Relaxed structures from a DFT study of these cases:
- the reaction NH2* + BuSH → SBu* + NH3 (BuSH = butanethiol) on AlN(0001), with NH2 on three in four of the top Al atoms and NH3 on the rest
- butanethiol adsorbed on AlN(0001), with NH2 on three in four of the top Al atoms and NH3 on the rest

They can include metastable forms and reference structures, such as a clean host or a free molecule. Learned potentials proposed many of the starting structures, and made any amorphous part.

A slab (Al48H36N60), relaxed in r2SCAN+rVV10 with the first 57 atoms held:
144
Lattice="10.7517 0 0 -5.3759 9.3113 0 0 0 32.5" pbc="T T F"
H 1.787 0.009 6
H -0.886 1.552 6
H 1.786 3.095 6
H 7.163 3.113 6
H 4.49 4.656 6
H 1.787 6.216 6
H 7.163 6.199 6
H -0.885 7.759 6
H 1.787 9.303 6
N 7.169 0.002 7.022
N 4.48 1.552 7.023
N 9.854 1.552 7.022
N 1.793 3.106 7.022
N 7.169 3.103 7.022
N -0.896 4.656 7.023
N 4.478 4.656 7.022
N -3.583 6.209 7.023
N 1.793 6.206 7.022
N -0.897 7.76 7.023
N 4.48 7.759 7.023
N -3.583 9.31 7.023
Al 3.621 0.063 7.587
Al 0.896 1.552 7.617
Al 6.199 1.552 7.587
Al 3.62 3.04 7.587
Al -1.755 3.167 7.587
Al 0.823 4.656 7.587
Al 6.272 4.656 7.617
Al -1.755 6.144 7.587
Al 3.62 6.271 7.587
Al 0.896 7.76 7.617
Al 6.199 7.759 7.587
Al 3.621 9.248 7.587
N 3.584 0 9.482
N 8.96 0 9.482
N 0.896 1.552 9.482
N 6.272 1.552 9.482
N -1.792 3.104 9.482
N 3.584 3.104 9.482
N 0.896 4.656 9.482
N 6.272 4.656 9.482
N -1.792 6.208 9.482
N 3.584 6.208 9.482
N -4.48 7.759 9.482
N 0.896 7.759 9.482
Al 1.792 0 10.07
Al 7.168 0 10.07
Al -0.896 1.552 10.07
Al 4.48 1.552 10.07
Al 1.792 3.104 10.07
Al 7.168 3.104 10.07
Al -0.896 4.656 10.07
Al 4.48 4.656 10.07
Al -3.584 6.208 10.07
Al 1.792 6.208 10.07
Al -0.896 7.759 10.07
Al 4.48 7.759 10.07
N 1.791 0.007 11.945
N 7.162 6.203 11.945
N -0.889 7.757 11.945
N -0.892 1.549 11.952
N 4.48 1.554 11.958
N 1.787 3.103 11.951
N 7.169 3.108 11.951
N -0.895 4.654 11.958
N 4.483 4.652 11.951
N 1.794 6.213 11.951
N 4.478 7.759 11.958
N 1.788 9.31 11.952
Al 8.953 0.003 12.567
Al 0.895 1.554 12.582
Al 6.278 1.556 12.567
Al 3.576 3.107 12.567
Al 8.96 3.097 12.567
Al 0.903 4.661 12.567
Al 6.271 4.654 12.582
Al -1.798 6.212 12.553
Al 3.585 6.199 12.567
Al -4.474 7.763 12.553
Al 0.898 7.759 12.582
Al -1.792 9.304 12.553
N -1.805 6.212 14.427
N -4.47 7.768 14.427
N -1.789 9.298 14.427
N 0.896 1.554 14.461
N 6.275 1.564 14.451
N -1.783 3.096 14.451
N 3.564 3.099 14.452
N 0.902 4.675 14.452
N 6.271 4.655 14.461
N 3.598 6.193 14.452
N 0.898 7.759 14.461
N 3.572 9.308 14.451
Al 4.474 1.544 14.969
Al -0.9 4.665 14.969
Al 4.489 7.758 14.969
Al 1.801 0.005 15.063
Al 7.155 0.005 15.088
Al 9.858 1.538 15.088
Al 1.768 3.111 15.085
Al 7.179 3.113 15.088
Al 4.486 4.632 15.084
Al 1.81 6.225 15.085
Al 7.159 6.214 15.063
Al -0.897 7.749 15.063
N 1.877 0.101 16.924
N 7.004 0.056 16.932
N 9.889 1.383 16.932
N 4.421 1.465 16.9
N 1.579 3.165 16.927
N 7.295 3.219 16.932
N 4.531 4.441 16.927
N -0.944 4.75 16.9
N 7.037 6.232 16.924
N 1.951 6.362 16.927
N -0.852 7.636 16.924
N 4.583 7.752 16.9
H 1.027 0.566 17.239
H 5.209 0.881 17.21
H 3.517 1.023 17.173
H -1.843 4.358 17.208
H 7.06 5.264 17.241
H -0.876 5.755 17.173
H 5.419 7.19 17.173
H -0.024 8.138 17.24
H 4.694 8.726 17.21
H 4.517 2.414 17.271
H -0.169 4.194 17.272
H 3.713 7.36 17.269
H 7.175 0.922 17.422
H 9.053 1.101 17.422
H 7.953 2.637 17.429
H 1.784 4.034 17.399
H 3.674 4.182 17.393
H 2.6 5.747 17.397
H -2.931 6.662 17.4
H -1.615 8.103 17.399
H -3.522 8.518 17.4
H -0.356 2.078 17.464
H 1.887 2.395 17.506
H 6.438 3.317 17.461
H 5.04 5.095 17.507
H 1.13 6.479 17.505
H 1.976 8.582 17.466

A slab (Al48H36N60), relaxed in r2SCAN+rVV10 with the first 57 atoms held:
144
Lattice="10.7517 0 0 -5.3759 9.3113 0 0 0 32.5" pbc="T T F"
H 1.787 0.009 6
H -0.886 1.552 6
H 1.786 3.095 6
H 7.163 3.113 6
H 4.49 4.656 6
H 1.787 6.216 6
H 7.163 6.199 6
H -0.885 7.759 6
H 1.787 9.303 6
N 7.169 0.002 7.022
N 4.48 1.552 7.023
N 9.854 1.552 7.022
N 1.793 3.106 7.022
N 7.169 3.103 7.022
N -0.896 4.656 7.023
N 4.478 4.656 7.022
N -3.583 6.209 7.023
N 1.793 6.206 7.022
N -0.897 7.76 7.023
N 4.48 7.759 7.023
N -3.583 9.31 7.023
Al 3.621 0.063 7.587
Al 0.896 1.552 7.617
Al 6.199 1.552 7.587
Al 3.62 3.04 7.587
Al -1.755 3.167 7.587
Al 0.823 4.656 7.587
Al 6.272 4.656 7.617
Al -1.755 6.144 7.587
Al 3.62 6.271 7.587
Al 0.896 7.76 7.617
Al 6.199 7.759 7.587
Al 3.621 9.248 7.587
N 3.584 0 9.482
N 8.96 0 9.482
N 0.896 1.552 9.482
N 6.272 1.552 9.482
N -1.792 3.104 9.482
N 3.584 3.104 9.482
N 0.896 4.656 9.482
N 6.272 4.656 9.482
N -1.792 6.208 9.482
N 3.584 6.208 9.482
N -4.48 7.759 9.482
N 0.896 7.759 9.482
Al 1.792 0 10.07
Al 7.168 0 10.07
Al -0.896 1.552 10.07
Al 4.48 1.552 10.07
Al 1.792 3.104 10.07
Al 7.168 3.104 10.07
Al -0.896 4.656 10.07
Al 4.48 4.656 10.07
Al -3.584 6.208 10.07
Al 1.792 6.208 10.07
Al -0.896 7.759 10.07
Al 4.48 7.759 10.07
N 1.794 0.006 11.949
N -0.891 1.547 11.949
N 1.786 3.103 11.949
N 7.17 3.11 11.948
N 4.484 4.651 11.949
N 1.794 6.214 11.949
N 7.162 6.206 11.949
N -0.891 7.755 11.949
N 1.786 9.31 11.949
N 4.48 1.552 11.959
N -0.896 4.656 11.959
N 4.48 7.759 11.959
Al 8.951 0.003 12.562
Al 0.896 1.552 12.582
Al 6.279 1.558 12.562
Al 3.575 3.107 12.563
Al 8.961 3.095 12.562
Al 0.904 4.662 12.563
Al 6.272 4.656 12.582
Al -1.801 6.211 12.563
Al 3.586 6.198 12.563
Al -4.472 7.766 12.563
Al 0.896 7.759 12.582
Al -1.79 9.302 12.562
N 6.28 1.572 14.443
N -1.779 3.087 14.443
N 3.564 3.101 14.444
N 0.904 4.675 14.445
N -1.813 6.204 14.444
N 3.597 6.191 14.444
N -4.472 7.78 14.444
N -1.778 9.295 14.444
N 3.563 9.309 14.443
N 0.896 1.552 14.459
N 6.272 4.656 14.459
N 0.896 7.76 14.46
Al 4.481 1.552 14.961
Al -0.896 4.655 14.961
Al 4.48 7.76 14.961
Al 1.811 0.016 15.081
Al 7.146 0.009 15.08
Al 9.859 1.529 15.079
Al 1.77 3.111 15.081
Al 7.186 3.119 15.079
Al 4.484 4.633 15.081
Al 1.81 6.223 15.082
Al 7.146 6.216 15.081
Al -0.892 7.736 15.081
N 6.954 0.049 16.923
N 1.952 0.162 16.923
N 9.927 1.344 16.923
N 4.486 1.552 16.889
N 1.581 3.163 16.925
N 7.319 3.267 16.923
N 4.54 4.444 16.924
N -0.9 4.655 16.889
N 6.951 6.264 16.924
N 1.947 6.365 16.925
N -0.833 7.545 16.924
N 4.482 7.767 16.889
H 5.26 0.943 17.194
H 3.575 1.187 17.199
H 4.627 2.524 17.198
H -0.132 4.045 17.202
H -1.815 4.292 17.194
H -0.757 5.627 17.198
H 5.253 7.159 17.199
H 3.57 7.407 17.202
H 4.624 8.743 17.191
H 1.096 0.322 17.439
H 7.228 0.869 17.444
H -0.235 2.005 17.414
H 1.888 2.352 17.446
H 7.899 2.626 17.442
H 6.456 3.432 17.425
H 1.823 4.006 17.423
H 3.693 4.245 17.435
H 5.104 5.111 17.436
H 7.243 5.442 17.437
H 2.551 5.74 17.437
H 1.09 6.518 17.441
H -3.544 7.096 17.435
H -1.678 7.352 17.439
H -0.263 8.209 17.434
H 1.864 8.527 17.421
H -2.83 8.837 17.433
H 9.087 1.176 17.455

A slab (Al48C4H43N59S), relaxed in r2SCAN+rVV10 with the first 57 atoms held:
155
Lattice="10.7517 0 0 -5.3759 9.3113 0 0 0 32.5" pbc="T T F"
H 1.787 0.009 6
H -0.886 1.552 6
H 1.786 3.095 6
H 7.163 3.113 6
H 4.49 4.656 6
H 1.787 6.216 6
H 7.163 6.199 6
H -0.885 7.759 6
H 1.787 9.303 6
N 7.169 0.002 7.022
N 4.48 1.552 7.023
N 9.854 1.552 7.022
N 1.793 3.106 7.022
N 7.169 3.103 7.022
N -0.896 4.656 7.023
N 4.478 4.656 7.022
N -3.583 6.209 7.023
N 1.793 6.206 7.022
N -0.897 7.76 7.023
N 4.48 7.759 7.023
N -3.583 9.31 7.023
Al 3.621 0.063 7.587
Al 0.896 1.552 7.617
Al 6.199 1.552 7.587
Al 3.62 3.04 7.587
Al -1.755 3.167 7.587
Al 0.823 4.656 7.587
Al 6.272 4.656 7.617
Al -1.755 6.144 7.587
Al 3.62 6.271 7.587
Al 0.896 7.76 7.617
Al 6.199 7.759 7.587
Al 3.621 9.248 7.587
N 3.584 0 9.482
N 8.96 0 9.482
N 0.896 1.552 9.482
N 6.272 1.552 9.482
N -1.792 3.104 9.482
N 3.584 3.104 9.482
N 0.896 4.656 9.482
N 6.272 4.656 9.482
N -1.792 6.208 9.482
N 3.584 6.208 9.482
N -4.48 7.759 9.482
N 0.896 7.759 9.482
Al 1.792 0 10.07
Al 7.168 0 10.07
Al -0.896 1.552 10.07
Al 4.48 1.552 10.07
Al 1.792 3.104 10.07
Al 7.168 3.104 10.07
Al -0.896 4.656 10.07
Al 4.48 4.656 10.07
Al -3.584 6.208 10.07
Al 1.792 6.208 10.07
Al -0.896 7.759 10.07
Al 4.48 7.759 10.07
N 1.798 0.007 11.947
N -0.892 1.547 11.949
N 1.788 3.102 11.944
N 4.484 4.653 11.943
N 1.789 6.216 11.949
N 7.163 6.205 11.947
N 4.487 1.552 11.966
N 7.164 3.103 11.956
N -0.9 4.656 11.953
N -0.892 7.756 11.952
N 4.481 7.764 11.957
N 1.785 9.31 11.955
Al 3.586 6.201 12.549
Al 8.95 0.005 12.563
Al 0.899 1.552 12.576
Al 6.282 1.55 12.587
Al 3.578 3.108 12.56
Al 8.96 3.096 12.561
Al 0.898 4.657 12.553
Al 6.27 4.657 12.578
Al -1.801 6.21 12.566
Al -4.469 7.766 12.558
Al 0.893 7.761 12.584
Al -1.789 9.305 12.569
N 0.901 1.552 14.447
N -1.784 3.09 14.434
N 3.569 3.108 14.437
N 0.897 4.666 14.427
N -1.813 6.204 14.447
N 3.594 6.201 14.422
N -4.467 7.782 14.437
N 6.291 1.543 14.501
N 6.265 4.661 14.45
N 0.892 7.761 14.472
N -1.777 9.302 14.451
N 3.563 9.31 14.451
Al 4.489 7.758 14.95
Al 4.474 1.56 14.988
Al -0.897 4.653 14.974
Al 1.807 0.02 15.082
Al -0.885 1.543 15.075
Al 1.772 3.111 15.073
Al 7.188 3.134 15.09
Al 4.476 4.651 15.069
Al 1.809 6.205 15.053
Al 7.143 6.215 15.083
Al -0.903 7.738 15.09
Al 1.796 9.281 15.098
N 1.93 0.181 16.922
N -0.779 1.394 16.91
N 4.362 1.679 16.903
N 1.595 3.219 16.909
N 7.28 3.383 16.919
N 4.492 4.541 16.917
N -0.947 4.634 16.896
N 1.894 6.342 16.869
N 6.937 6.321 16.921
N -0.87 7.566 16.931
N 4.446 7.821 16.865
H 3.525 7.449 17.13
H 4.552 8.815 17.148
H 3.433 1.304 17.16
H 4.46 2.677 17.154
H -0.183 4.033 17.224
H -1.879 4.236 17.161
H -0.819 5.593 17.238
H 5.204 7.231 17.227
H -0.107 2.046 17.304
H 6.378 3.707 17.261
H 1.743 4.118 17.341
H 1.077 0.355 17.44
H 5.105 1.152 17.38
H 9.108 1.46 17.429
H 3.633 4.38 17.419
H 5.067 5.21 17.413
H 1.056 6.639 17.353
H -3.618 7.214 17.352
H -1.732 7.338 17.404
S 7.027 0.302 17.461
H 1.915 2.478 17.515
H 7.475 2.544 17.453
H 7.283 5.572 17.506
H 2.483 5.793 17.472
H -0.355 8.253 17.47
H -2.827 8.898 17.452
H 2.482 7.641 18.638
C 2.086 8.608 18.931
H 9.358 0.238 19.299
H 1.145 8.419 19.457
C 8.434 0.026 19.845
H 8.017 0.996 20.136
H 3.783 7.543 20.782
C 3.382 8.516 21.09
H -0.061 0.106 21.472
H 2.459 8.305 21.641
C 4.38 9.218 22.001
H 9.363 0.865 22.348
H 4.615 8.615 22.879

A slab (Al48C4H43N59S), relaxed in r2SCAN+rVV10 with the first 57 atoms held:
155
Lattice="10.7517 0 0 -5.3759 9.3113 0 0 0 32.5" pbc="T T F"
H 1.787 0.009 6
H -0.886 1.552 6
H 1.786 3.095 6
H 7.163 3.113 6
H 4.49 4.656 6
H 1.787 6.216 6
H 7.163 6.199 6
H -0.885 7.759 6
H 1.787 9.303 6
N 7.169 0.002 7.022
N 4.48 1.552 7.023
N 9.854 1.552 7.022
N 1.793 3.106 7.022
N 7.169 3.103 7.022
N -0.896 4.656 7.023
N 4.478 4.656 7.022
N -3.583 6.209 7.023
N 1.793 6.206 7.022
N -0.897 7.76 7.023
N 4.48 7.759 7.023
N -3.583 9.31 7.023
Al 3.621 0.063 7.587
Al 0.896 1.552 7.617
Al 6.199 1.552 7.587
Al 3.62 3.04 7.587
Al -1.755 3.167 7.587
Al 0.823 4.656 7.587
Al 6.272 4.656 7.617
Al -1.755 6.144 7.587
Al 3.62 6.271 7.587
Al 0.896 7.76 7.617
Al 6.199 7.759 7.587
Al 3.621 9.248 7.587
N 3.584 0 9.482
N 8.96 0 9.482
N 0.896 1.552 9.482
N 6.272 1.552 9.482
N -1.792 3.104 9.482
N 3.584 3.104 9.482
N 0.896 4.656 9.482
N 6.272 4.656 9.482
N -1.792 6.208 9.482
N 3.584 6.208 9.482
N -4.48 7.759 9.482
N 0.896 7.759 9.482
Al 1.792 0 10.07
Al 7.168 0 10.07
Al -0.896 1.552 10.07
Al 4.48 1.552 10.07
Al 1.792 3.104 10.07
Al 7.168 3.104 10.07
Al -0.896 4.656 10.07
Al 4.48 4.656 10.07
Al -3.584 6.208 10.07
Al 1.792 6.208 10.07
Al -0.896 7.759 10.07
Al 4.48 7.759 10.07
N 1.798 0.007 11.947
N -0.892 1.547 11.949
N 1.788 3.101 11.944
N 4.484 4.653 11.943
N 1.789 6.215 11.948
N 7.163 6.206 11.947
N 4.487 1.552 11.965
N 7.165 3.103 11.956
N -0.9 4.656 11.954
N -0.893 7.756 11.952
N 4.481 7.765 11.958
N 1.785 9.309 11.955
Al 3.586 6.201 12.548
Al 8.95 0.006 12.564
Al 0.898 1.551 12.578
Al 6.281 1.551 12.587
Al 3.577 3.109 12.559
Al 8.96 3.095 12.563
Al 0.899 4.658 12.554
Al 6.271 4.657 12.578
Al -1.801 6.209 12.566
Al -4.468 7.766 12.559
Al 0.892 7.76 12.583
Al -1.789 9.306 12.569
N 0.9 1.552 14.45
N -1.782 3.09 14.438
N 3.568 3.109 14.435
N 0.897 4.667 14.428
N -1.812 6.204 14.448
N 3.596 6.201 14.419
N -4.467 7.782 14.438
N 6.289 1.544 14.499
N 6.266 4.661 14.451
N 0.891 7.757 14.47
N -1.777 9.304 14.452
N 3.561 9.309 14.455
Al 4.489 7.757 14.95
Al 4.472 1.563 14.989
Al -0.896 4.654 14.975
Al 1.808 0.019 15.085
Al -0.885 1.541 15.084
Al 1.771 3.111 15.072
Al 7.188 3.134 15.089
Al 4.476 4.651 15.066
Al 1.814 6.202 15.055
Al 7.143 6.216 15.083
Al -0.903 7.739 15.087
Al 1.79 9.279 15.094
N 1.929 0.178 16.924
N -0.78 1.381 16.916
N 4.355 1.696 16.904
N 1.587 3.219 16.907
N 7.281 3.375 16.919
N 4.497 4.546 16.914
N -0.938 4.632 16.9
N 6.943 6.314 16.922
N 1.883 6.367 16.87
N -0.88 7.574 16.931
N 4.439 7.807 16.865
H 4.436 2.701 17.145
H 3.51 7.441 17.122
H 3.434 1.309 17.166
H -0.168 4.028 17.215
H -1.865 4.233 17.171
H 5.189 7.21 17.229
H 4.553 8.796 17.158
H -0.128 2.034 17.335
H 6.378 3.677 17.277
H 1.769 4.113 17.34
H -0.806 5.584 17.253
H 1.024 6.696 17.293
H 1.073 0.352 17.437
H 5.109 1.187 17.382
H 9.107 1.388 17.442
H 7.501 2.534 17.44
H 3.631 4.46 17.421
H 5.104 5.209 17.383
H -3.625 7.202 17.366
H -1.748 7.312 17.376
S 7.02 0.301 17.455
H 1.907 2.47 17.503
H 7.287 5.556 17.498
H 2.427 5.852 17.539
H -0.427 8.302 17.471
H -2.832 8.89 17.455
H 2.919 8.092 18.877
C 1.935 8.559 18.926
H 1.187 7.767 18.954
H 8.334 1.811 19.514
C 7.208 0.105 20.183
H 6.241 0.622 20.196
H 9.295 0.593 20.329
C 8.332 1.117 20.36
H 1.83 8.733 21.042
C 8.206 1.901 21.658
H 7.269 2.464 21.682
H 9.025 2.611 21.78
H 8.212 1.236 22.524
